Relaxed structures: Fm-3m SrCl2(111) on Ibam SiS2(100)

8 cells of SrCl2(111) on 3 of SiS2(100), with [10-1] along [010]; the film is strained by −2.8% and −3.6% in the plane and +4.5% along its normal. The learned potential PET-MAD placed the film on the substrate, for up to three pairs of terminations. DFT then relaxed up to 6 Å on each side of the interface, with the rest of the substrate held and the rest of the film rigid, and the same atoms of each slab alone.

The interface (80 Cl, 84 S, 42 Si and 40 Sr atoms), relaxed in r2SCAN+rVV10:
246
Lattice="0 9.4937 0 -16.5736 0 0 0 0 56" pbc="T T F"
S -16.557 1.127 7.439
S -11.033 1.127 7.439
S -5.508 1.127 7.439
S -13.794 8.351 7.43
S -8.27 8.351 7.43
S -2.745 8.351 7.43
Si -15.175 9.482 8.598
Si -12.413 9.481 8.598
Si -9.651 9.482 8.598
Si -6.888 9.481 8.598
Si -4.126 9.482 8.598
Si -1.364 9.481 8.598
S -16.555 8.331 9.745
S -11.031 8.331 9.745
S -5.506 8.331 9.745
S -13.794 1.13 9.753
S -8.269 1.13 9.753
S -2.745 1.13 9.753
S -16.564 3.623 10.295
S -11.04 3.623 10.295
S -5.515 3.623 10.295
S -13.802 5.868 10.301
S -8.278 5.868 10.301
S -2.753 5.868 10.301
Si -15.184 4.743 11.471
Si -12.422 4.742 11.471
Si -9.659 4.743 11.471
Si -6.897 4.742 11.471
Si -4.135 4.743 11.471
Si -1.373 4.742 11.471
S -13.802 3.606 12.631
S -8.277 3.606 12.631
S -2.753 3.606 12.631
S -16.565 5.869 12.64
S -11.04 5.869 12.64
S -5.516 5.869 12.64
S -11.049 1.128 13.1
S -5.524 1.128 13.1
S 0 1.128 13.1
S -13.811 8.365 13.1
S -8.287 8.365 13.1
S -2.762 8.365 13.1
Si -15.193 0 14.267
Si -12.43 0 14.267
Si -9.668 0 14.267
Si -6.906 0 14.267
Si -4.143 0 14.267
Si -1.381 0 14.267
S -13.811 1.128 15.434
S -8.287 1.128 15.434
S -2.762 1.128 15.434
S -11.049 8.365 15.434
S -5.524 8.365 15.434
S 0 8.365 15.434
S -11.049 3.619 15.89
S -5.524 3.619 15.89
S 0 3.619 15.89
S -13.811 5.875 15.89
S -8.287 5.875 15.89
S -2.762 5.875 15.89
Si -15.193 4.747 17.057
Si -12.43 4.747 17.057
Si -9.668 4.747 17.057
Si -6.906 4.747 17.057
Si -4.143 4.747 17.057
Si -1.381 4.747 17.057
S -13.811 3.619 18.224
S -8.287 3.619 18.224
S -2.762 3.619 18.224
S -11.049 5.875 18.224
S -5.524 5.875 18.224
S 0 5.875 18.224
S -11.049 1.128 18.679
S -5.524 1.128 18.679
S 0 1.128 18.679
S -13.811 8.365 18.679
S -8.287 8.365 18.679
S -2.762 8.365 18.679
Si -15.193 0 19.847
Si -12.43 0 19.847
Si -9.668 0 19.847
Si -6.906 0 19.847
Si -4.143 0 19.847
Si -1.381 0 19.847
S -13.811 1.128 21.014
S -8.287 1.128 21.014
S -2.762 1.128 21.014
S -11.049 8.365 21.014
S -5.524 8.365 21.014
S 0 8.365 21.014
S -8.273 5.824 21.445
S -11.044 3.546 21.468
S -5.473 3.633 21.464
S -16.564 3.684 21.459
S -13.773 5.887 21.483
S -2.75 5.977 21.505
Si -12.406 4.713 22.626
Si -9.646 4.684 22.612
Si -6.883 4.725 22.635
Si -4.121 4.794 22.637
Si -1.36 4.817 22.638
Si -15.171 4.776 22.65
S -13.802 3.625 23.814
S -8.259 3.583 23.8
S -2.732 3.674 23.794
S -11.009 5.82 23.785
S -16.543 5.905 23.833
S -5.527 5.868 23.823
S -11 0.877 24.34
S -5.696 1.222 24.441
S -8.157 8.146 24.448
S -2.677 8.695 24.424
S -14.031 8.362 24.451
S -16.456 1.469 24.568
Si -4.146 0.265 25.546
Si -9.681 9.179 25.524
Si -12.434 9.3 25.502
Si -1.392 0.405 25.634
Si -6.904 9.413 25.64
Si -15.183 0.174 25.703
S -11.12 7.953 26.498
S -2.86 1.606 26.596
S -8.43 0.83 26.829
S -13.584 1.062 26.791
S -5.353 8.496 26.773
S -0.117 8.749 26.915
Cl -6.819 2.349 29.442
Cl -11.038 4.684 29.417
Cl -2.75 4.669 29.422
Cl -15.108 6.997 29.433
Cl -6.935 7.011 29.443
Cl -11.042 0.005 29.548
Cl -15.231 2.352 29.45
Cl -2.765 9.331 29.531
Sr -4.105 2.287 30.644
Sr -16.55 9.395 30.567
Sr -8.259 9.449 30.588
Sr -12.437 2.337 30.654
Sr -16.57 4.679 30.657
Sr -8.28 4.677 30.651
Sr -4.15 7.01 30.661
Sr -12.396 7.06 30.651
Cl -9.645 2.323 31.714
Cl -1.362 2.28 31.705
Cl -13.801 4.691 31.738
Cl -5.515 4.656 31.735
Cl -1.358 7.035 31.717
Cl -9.646 7.063 31.71
Cl -13.827 9.432 31.697
Cl -5.533 9.412 31.705
Cl -12.4 2.298 33.705
Cl -4.111 2.293 33.706
Cl -16.549 4.667 33.715
Cl -8.261 4.681 33.716
Cl -4.114 7.048 33.708
Cl -12.399 7.058 33.706
Cl -16.547 9.417 33.702
Cl -8.262 9.427 33.701
Sr -9.643 2.301 34.799
Sr -1.356 2.301 34.799
Sr -13.786 4.675 34.799
Sr -5.499 4.675 34.799
Sr -9.643 7.048 34.799
Sr -1.356 7.048 34.799
Sr -13.786 9.421 34.799
Sr -5.499 9.421 34.799
Cl -15.173 2.301 35.888
Cl -6.887 2.301 35.888
Cl -11.03 4.674 35.888
Cl -2.743 4.674 35.888
Cl -15.173 7.048 35.888
Cl -6.887 7.048 35.888
Cl -11.03 9.421 35.888
Cl -2.743 9.421 35.888
Cl -9.637 2.301 37.91
Cl -1.35 2.301 37.91
Cl -13.78 4.674 37.91
Cl -5.494 4.674 37.91
Cl -9.637 7.048 37.91
Cl -1.35 7.048 37.91
Cl -13.78 9.421 37.91
Cl -5.494 9.421 37.91
Sr -15.167 2.301 38.999
Sr -6.88 2.301 38.999
Sr -11.024 4.675 38.999
Sr -2.737 4.675 38.999
Sr -15.167 7.048 38.999
Sr -6.88 7.048 38.999
Sr -11.024 9.421 38.999
Sr -2.737 9.421 38.999
Cl -12.411 2.301 40.088
Cl -4.124 2.301 40.088
Cl -16.555 4.674 40.088
Cl -8.268 4.674 40.088
Cl -12.411 7.048 40.088
Cl -4.124 7.048 40.088
Cl -16.555 9.421 40.088
Cl -8.268 9.421 40.088
Cl -15.162 2.301 42.11
Cl -6.875 2.301 42.11
Cl -11.018 4.674 42.11
Cl -2.731 4.674 42.11
Cl -15.162 7.048 42.11
Cl -6.875 7.048 42.11
Cl -11.018 9.421 42.11
Cl -2.731 9.421 42.11
Sr -12.405 2.301 43.199
Sr -4.118 2.301 43.199
Sr -16.548 4.675 43.199
Sr -8.261 4.675 43.199
Sr -12.405 7.048 43.199
Sr -4.118 7.048 43.199
Sr -16.548 9.421 43.199
Sr -8.261 9.421 43.199
Cl -9.644 2.302 44.287
Cl -1.357 2.302 44.287
Cl -13.788 4.676 44.287
Cl -5.501 4.676 44.287
Cl -9.644 7.049 44.287
Cl -1.357 7.049 44.287
Cl -13.788 9.423 44.287
Cl -5.501 9.423 44.287
Cl -12.409 2.289 46.288
Cl -4.123 2.289 46.288
Cl -16.553 4.662 46.288
Cl -8.266 4.662 46.288
Cl -12.409 7.036 46.288
Cl -4.123 7.036 46.288
Cl -16.553 9.409 46.288
Cl -8.266 9.409 46.288
Sr -9.652 2.289 47.381
Sr -1.365 2.289 47.381
Sr -13.795 4.662 47.381
Sr -5.508 4.662 47.381
Sr -9.652 7.036 47.381
Sr -1.365 7.036 47.381
Sr -13.795 9.409 47.381
Sr -5.508 9.409 47.381
Cl -15.175 2.29 48.568
Cl -6.888 2.29 48.568
Cl -11.031 4.663 48.568
Cl -2.744 4.663 48.568
Cl -15.175 7.037 48.568
Cl -6.888 7.037 48.568
Cl -11.031 9.41 48.568
Cl -2.744 9.41 48.568

The strained slab of Fm-3m SrCl2(111) alone (80 Cl and 40 Sr atoms), relaxed in r2SCAN+rVV10:
120
Lattice="0 9.4937 0 -16.5736 0 0 0 0 33.6" pbc="T T F"
Cl -15.169 2.302 7.226
Cl -6.882 2.302 7.226
Cl -11.026 4.676 7.226
Cl -2.739 4.676 7.226
Cl -15.169 7.049 7.226
Cl -6.882 7.049 7.226
Cl -11.026 9.422 7.226
Cl -2.739 9.422 7.226
Sr -12.409 2.302 8.422
Sr -4.122 2.302 8.422
Sr -16.553 4.675 8.422
Sr -8.266 4.675 8.422
Sr -12.409 7.048 8.422
Sr -4.122 7.048 8.422
Sr -16.553 9.422 8.422
Sr -8.266 9.422 8.422
Cl -9.652 2.3 9.515
Cl -1.365 2.3 9.515
Cl -13.795 4.674 9.515
Cl -5.508 4.674 9.515
Cl -9.652 7.047 9.515
Cl -1.365 7.047 9.515
Cl -13.795 9.421 9.515
Cl -5.508 9.421 9.515
Cl -12.4 2.301 11.518
Cl -4.113 2.301 11.518
Cl -16.543 4.674 11.518
Cl -8.257 4.674 11.518
Cl -12.4 7.047 11.518
Cl -4.113 7.047 11.518
Cl -16.543 9.421 11.518
Cl -8.257 9.421 11.518
Sr -9.641 2.301 12.605
Sr -1.354 2.301 12.605
Sr -13.784 4.674 12.605
Sr -5.497 4.674 12.605
Sr -9.641 7.047 12.605
Sr -1.354 7.047 12.605
Sr -13.784 9.421 12.605
Sr -5.497 9.421 12.605
Cl -15.171 2.3 13.694
Cl -6.885 2.3 13.694
Cl -11.028 4.674 13.694
Cl -2.741 4.674 13.694
Cl -15.171 7.047 13.694
Cl -6.885 7.047 13.694
Cl -11.028 9.42 13.694
Cl -2.741 9.42 13.694
Cl -9.635 2.3 15.716
Cl -1.348 2.3 15.716
Cl -13.778 4.674 15.716
Cl -5.492 4.674 15.716
Cl -9.635 7.047 15.716
Cl -1.348 7.047 15.716
Cl -13.778 9.421 15.716
Cl -5.492 9.421 15.716
Sr -15.165 2.301 16.805
Sr -6.878 2.301 16.805
Sr -11.022 4.674 16.805
Sr -2.735 4.674 16.805
Sr -15.165 7.047 16.805
Sr -6.878 7.047 16.805
Sr -11.022 9.421 16.805
Sr -2.735 9.421 16.805
Cl -12.409 2.3 17.894
Cl -4.122 2.3 17.894
Cl -16.552 4.674 17.894
Cl -8.266 4.674 17.894
Cl -12.409 7.047 17.894
Cl -4.122 7.047 17.894
Cl -16.552 9.42 17.894
Cl -8.266 9.42 17.894
Cl -15.159 2.3 19.916
Cl -6.873 2.3 19.916
Cl -11.016 4.674 19.916
Cl -2.729 4.674 19.916
Cl -15.159 7.047 19.916
Cl -6.873 7.047 19.916
Cl -11.016 9.421 19.916
Cl -2.729 9.421 19.916
Sr -12.403 2.301 21.005
Sr -4.116 2.301 21.005
Sr -16.546 4.674 21.005
Sr -8.259 4.674 21.005
Sr -12.403 7.047 21.005
Sr -4.116 7.047 21.005
Sr -16.546 9.421 21.005
Sr -8.259 9.421 21.005
Cl -9.642 2.302 22.093
Cl -1.355 2.302 22.093
Cl -13.786 4.675 22.093
Cl -5.499 4.675 22.093
Cl -9.642 7.049 22.093
Cl -1.355 7.049 22.093
Cl -13.786 9.422 22.093
Cl -5.499 9.422 22.093
Cl -12.407 2.289 24.095
Cl -4.12 2.289 24.095
Cl -16.551 4.662 24.095
Cl -8.264 4.662 24.095
Cl -12.407 7.035 24.095
Cl -4.12 7.035 24.095
Cl -16.551 9.409 24.095
Cl -8.264 9.409 24.095
Sr -9.65 2.288 25.187
Sr -1.363 2.288 25.187
Sr -13.793 4.662 25.187
Sr -5.506 4.662 25.187
Sr -9.65 7.035 25.187
Sr -1.363 7.035 25.187
Sr -13.793 9.409 25.187
Sr -5.506 9.409 25.187
Cl -15.173 2.29 26.374
Cl -6.886 2.29 26.374
Cl -11.029 4.663 26.374
Cl -2.742 4.663 26.374
Cl -15.173 7.036 26.374
Cl -6.886 7.036 26.374
Cl -11.029 9.41 26.374
Cl -2.742 9.41 26.374
